Relaxed structures: Fm-3m BaF2(110) on P2/c ScTaO4(110)

3 cells of BaF2(110) on 2 of ScTaO4(110), with [1-12] along [1-10]; the film is strained by −1.2% and −4.4% in the plane and +2.6% along its normal. The learned potential PET-MAD placed the film on the substrate, for up to three pairs of terminations. DFT then relaxed up to 6 Å on each side of the interface, with the rest of the substrate held and the rest of the film rigid, and the same atoms of each slab alone.

The interface (27 Ba, 54 F, 80 O, 20 Sc and 20 Ta atoms), relaxed in r2SCAN+rVV10:
201
Lattice="-0.1221 7.4342 0 -10.2169 0 0 0 0 51.2" pbc="T T F"
O -8.853 0.898 6.624
O -3.745 0.898 6.624
O -8.394 4.347 6.687
O -3.286 4.347 6.687
Sc -8.621 6.354 7.257
Sc -3.513 6.354 7.257
Ta -8.872 2.64 7.367
Ta -3.764 2.64 7.367
O -5.492 3.022 7.78
O -0.383 3.022 7.78
O -6.865 6.916 7.878
O -1.757 6.916 7.878
O -7.984 2.359 9.002
O -2.876 2.359 9.002
O -9.606 6.033 9.015
O -4.498 6.033 9.015
Ta -6.19 6.923 9.603
Ta -1.082 6.923 9.603
Sc -6.192 3.192 9.651
Sc -1.083 3.192 9.651
O -5.337 1.213 9.851
O -0.229 1.213 9.851
O -7.102 5.03 9.886
O -1.994 5.03 9.886
O -9.549 3.717 10.703
O -4.441 3.717 10.703
O -7.835 7.325 10.656
O -2.727 7.325 10.656
Sc -8.721 1.682 10.916
Sc -3.613 1.682 10.916
Ta -8.745 5.409 10.918
Ta -3.637 5.409 10.918
O -5.266 6.382 11.447
O -0.158 6.382 11.447
O -6.998 2.675 11.571
O -1.889 2.675 11.571
O -7.994 5.328 12.645
O -2.885 5.328 12.645
O -9.679 1.627 12.745
O -4.571 1.627 12.745
Ta -6.202 2.616 13.281
Ta -1.094 2.616 13.281
Sc -6.263 6.332 13.282
Sc -1.155 6.332 13.282
O -7.125 0.713 13.519
O -2.017 0.713 13.519
O -5.439 4.335 13.486
O -0.331 4.335 13.486
O -7.834 2.98 14.344
O -2.725 2.98 14.344
O -9.642 6.793 14.377
O -4.533 6.793 14.377
Ta -8.757 1.078 14.582
Ta -3.648 1.078 14.582
Sc -8.818 4.796 14.581
Sc -3.709 4.796 14.581
O -5.28 2.066 15.118
O -0.171 2.066 15.118
O -7.087 5.8 15.217
O -1.979 5.8 15.217
O -7.994 0.995 16.311
O -2.885 0.995 16.311
O -9.802 4.729 16.411
O -4.693 4.729 16.411
Sc -6.263 1.999 16.947
Sc -1.155 1.999 16.947
Ta -6.324 5.717 16.947
Ta -1.216 5.717 16.947
O -5.439 0.002 17.151
O -0.331 0.002 17.151
O -7.247 3.815 17.184
O -2.139 3.815 17.184
O -9.642 2.46 18.043
O -4.533 2.46 18.043
O -7.956 6.082 18.01
O -2.848 6.082 18.01
Sc -8.818 0.463 18.247
Sc -3.709 0.463 18.247
Ta -8.879 4.179 18.248
Ta -3.77 4.179 18.248
O -5.402 5.168 18.783
O -0.293 5.168 18.783
O -7.087 1.467 18.883
O -1.979 1.467 18.883
O -8.106 4.111 19.972
O -3 4.115 19.97
O -9.81 0.401 20.056
O -4.694 0.392 20.088
Ta -6.297 1.372 20.59
Ta -1.239 1.391 20.614
Sc -6.349 5.105 20.615
Sc -1.267 5.113 20.603
O -5.537 3.088 20.812
O -0.443 3.091 20.838
O -7.336 6.899 20.873
O -2.255 6.907 20.881
O -2.886 1.762 21.62
O -7.939 1.748 21.656
O -9.756 5.554 21.686
O -4.652 5.583 21.758
Sc -8.914 3.563 21.915
Sc -3.822 3.581 21.888
Ta -8.998 7.278 21.864
Ta -3.843 7.301 22.017
O -0.318 0.805 22.417
O -5.42 0.811 22.527
O -7.144 4.477 22.504
O -2.095 4.516 22.523
O -8.497 7.338 23.659
O -3.043 7.3 23.669
O -4.596 3.607 23.804
O -9.806 3.696 23.793
Sc -6.593 0.659 24.163
Ta -1.327 4.134 24.178
Ta -6.296 4.179 24.152
Sc -0.981 0.375 24.253
O -1.861 2.309 24.46
O -7.28 2.597 24.547
O -6.324 6.008 24.685
O -1.017 5.881 24.842
F -5.526 1.066 25.944
F -0.252 1.002 26.185
F -1.551 3.888 26.43
Ba -9.114 3.608 26.469
F -6.211 3.877 26.459
Ba -2.936 1.528 26.578
F -3.437 6.507 26.981
F -8.401 5.929 27.087
Ba -5.91 6.28 27.15
Ba -9.395 0.009 28.78
F -8.545 2.52 28.752
Ba -2.479 5.119 28.847
F -1.713 0.277 28.906
F -3.427 2.633 28.855
F -10.181 4.893 28.913
Ba -5.992 2.632 29.007
F -6.763 0.199 29.12
F -5.084 5.003 29.214
F -10.11 1.295 31.128
Ba -2.499 1.37 31.143
Ba -9.401 3.806 31.142
F -8.635 6.312 31.134
F -5.109 1.421 31.163
F -6.81 3.787 31.166
F -1.771 3.876 31.161
F -3.38 6.313 31.16
Ba -6.015 6.329 31.252
Ba -9.312 0.12 33.408
F -6.716 0.091 33.407
F -1.691 0.15 33.408
F -8.543 2.629 33.408
Ba -5.947 2.598 33.408
F -3.351 2.569 33.407
F -10.203 5.047 33.407
F -5.178 5.107 33.408
Ba -2.582 5.076 33.408
F -10.142 1.33 35.64
F -5.117 1.389 35.64
Ba -2.521 1.359 35.64
Ba -9.373 3.837 35.64
F -6.777 3.808 35.64
F -1.752 3.868 35.64
F -8.604 6.346 35.64
Ba -6.008 6.315 35.64
F -3.412 6.286 35.64
Ba -9.312 0.12 37.872
F -6.716 0.091 37.872
F -1.691 0.15 37.873
F -8.543 2.629 37.873
Ba -5.947 2.598 37.872
F -3.351 2.569 37.872
F -10.203 5.047 37.872
F -5.178 5.107 37.873
Ba -2.582 5.076 37.872
F -10.134 1.325 40.124
F -5.126 1.394 40.124
Ba -2.523 1.358 40.096
Ba -9.375 3.836 40.096
F -6.769 3.803 40.124
F -1.762 3.872 40.124
F -8.613 6.35 40.124
Ba -6.01 6.314 40.096
F -3.404 6.281 40.124
F -6.71 0.08 42.338
F -1.703 0.16 42.338
F -8.555 2.639 42.338
F -3.345 2.558 42.338
F -10.197 5.036 42.338
F -5.19 5.117 42.338
Ba -9.316 0.119 42.409
Ba -5.951 2.597 42.409
Ba -2.586 5.075 42.409
F -5.074 1.306 44.549
Ba -2.523 1.358 44.464
Ba -9.375 3.836 44.464
F -1.709 3.784 44.549
F -8.561 6.262 44.549
Ba -6.01 6.314 44.464
F -10.188 1.413 44.551
F -6.823 3.891 44.551
F -3.458 6.369 44.551

The strained slab of Fm-3m BaF2(110) alone (27 Ba and 54 F atoms), relaxed in r2SCAN+rVV10:
81
Lattice="-0.1221 7.4342 0 -10.2169 0 0 0 0 32" pbc="T T F"
F -5.053 1.305 7.091
F -10.166 1.412 7.089
F -1.688 3.783 7.091
F -6.801 3.89 7.089
F -8.54 6.261 7.091
F -3.437 6.368 7.089
Ba -2.501 1.357 7.176
Ba -9.353 3.835 7.176
Ba -5.988 6.313 7.176
Ba -9.294 0.118 9.231
Ba -5.929 2.596 9.231
Ba -2.564 5.074 9.231
F -6.688 0.079 9.302
F -1.681 0.159 9.302
F -8.533 2.637 9.302
F -3.323 2.557 9.302
F -10.175 5.035 9.302
F -5.168 5.116 9.302
F -10.113 1.324 11.517
F -5.105 1.393 11.516
Ba -2.502 1.357 11.543
Ba -9.354 3.835 11.543
F -6.748 3.802 11.517
F -1.74 3.871 11.516
F -8.592 6.349 11.516
Ba -5.989 6.313 11.543
F -3.383 6.28 11.517
Ba -9.291 0.119 13.768
F -6.694 0.09 13.767
F -1.67 0.15 13.768
F -8.522 2.628 13.768
Ba -5.926 2.597 13.768
F -3.329 2.568 13.767
F -10.181 5.046 13.767
F -5.157 5.106 13.768
Ba -2.561 5.075 13.768
F -10.12 1.329 16
F -5.096 1.389 16
Ba -2.5 1.358 16
Ba -9.352 3.836 16
F -6.755 3.807 16
F -1.731 3.867 16
F -8.583 6.345 16
Ba -5.987 6.314 16
F -3.391 6.285 16
Ba -9.291 0.119 18.232
F -6.694 0.09 18.232
F -1.67 0.15 18.232
F -8.522 2.628 18.232
Ba -5.926 2.597 18.232
F -3.329 2.568 18.232
F -10.181 5.046 18.232
F -5.157 5.106 18.232
Ba -2.561 5.075 18.232
F -10.113 1.324 20.484
F -5.105 1.393 20.484
Ba -2.501 1.358 20.456
Ba -9.353 3.836 20.456
F -6.748 3.802 20.484
F -1.74 3.871 20.484
F -8.592 6.349 20.484
Ba -5.989 6.314 20.456
F -3.383 6.28 20.484
F -6.688 0.079 22.698
F -1.681 0.16 22.698
F -8.533 2.638 22.698
F -3.323 2.557 22.698
F -10.175 5.036 22.698
F -5.168 5.116 22.698
Ba -9.294 0.118 22.769
Ba -5.929 2.596 22.769
Ba -2.564 5.074 22.769
Ba -2.501 1.357 24.824
Ba -9.353 3.835 24.824
Ba -5.988 6.313 24.824
F -5.053 1.305 24.909
F -10.167 1.413 24.911
F -1.688 3.783 24.909
F -6.802 3.891 24.911
F -8.54 6.261 24.909
F -3.437 6.369 24.911
